Relaxed point defects in Ni3Cu (I4/mmm)

Each is one defect in a periodic cell, named by the atoms that it adds and removes. Nearby atoms may have rearranged, and its site needn't be the most stable one. Unless it was free, the lattice is the bulk crystal's, which may come from another functional.

One interstitial He atom (Cu16HeNi48, net moment 30.9 μB), relaxed in r2SCAN with the lattice free:
65
Lattice="7.0448 0.0031 -7.0026 0.0031 7.0448 7.0026 7.0384 0.0095 6.9961" pbc="T T T"
Cu 7.048 0.033 -3.526
Ni 8.808 0.03 -1.781
Ni 5.283 0.057 -1.757
Ni 7.053 1.791 -1.784
Cu 5.283 1.757 -0.068
Ni 3.517 0.031 -0.031
Ni 7.05 0.03 -0.029
Ni 10.566 0.03 -0.029
Cu 8.808 1.788 -0.032
Ni 7.054 3.542 -0.043
Ni 5.141 3.376 1.616
Ni 7.221 5.455 1.616
Ni 5.282 0.029 1.716
Ni 8.797 0.034 1.714
Ni 1.795 0.055 1.714
Ni 12.317 0.055 1.718
Ni 3.493 1.754 1.714
Ni 7.045 1.785 1.714
Ni 10.563 1.799 1.714
Ni 8.812 3.552 1.714
He 6.025 4.571 2.354
Cu 3.525 0.023 3.476
Cu 7.039 0.031 3.466
Cu 10.534 0.062 3.464
Ni 1.762 1.786 3.472
Ni 5.276 1.777 3.477
Ni 8.817 1.779 3.464
Ni 12.324 1.8 3.467
Cu 3.518 3.545 3.477
Cu 10.566 3.557 3.466
Ni 8.819 5.321 3.477
Cu 7.126 3.47 3.561
Ni 5.175 5.421 3.639
Ni 5.278 0.028 5.222
Ni 8.796 0.041 5.212
Ni 3.522 1.785 5.222
Ni 7.037 1.777 5.231
Ni 10.556 1.8 5.212
Ni 1.761 3.54 5.219
Ni 5.279 3.545 5.229
Ni 8.82 3.559 5.231
Ni 12.326 3.557 5.216
Ni 3.494 5.31 5.245
Ni 7.052 5.317 5.229
Ni 10.569 5.318 5.222
Ni 7.042 0.064 6.933
Ni 10.532 3.555 6.933
Cu 1.795 5.31 6.935
Cu 5.277 1.794 6.971
Cu 8.796 1.801 6.96
Ni 3.522 3.543 6.973
Ni 7.042 3.555 6.971
Cu 5.281 5.315 6.968
Cu 8.803 5.32 6.971
Cu 12.327 5.317 6.964
Ni 7.04 1.794 8.717
Ni 5.281 3.555 8.718
Ni 8.803 3.556 8.717
Ni 3.523 5.311 8.718
Ni 7.041 5.316 8.718
Ni 10.545 5.324 8.721
Cu 7.041 3.555 10.466
Ni 5.283 5.313 10.47
Ni 8.8 5.317 10.47
Ni 7.042 5.315 12.219
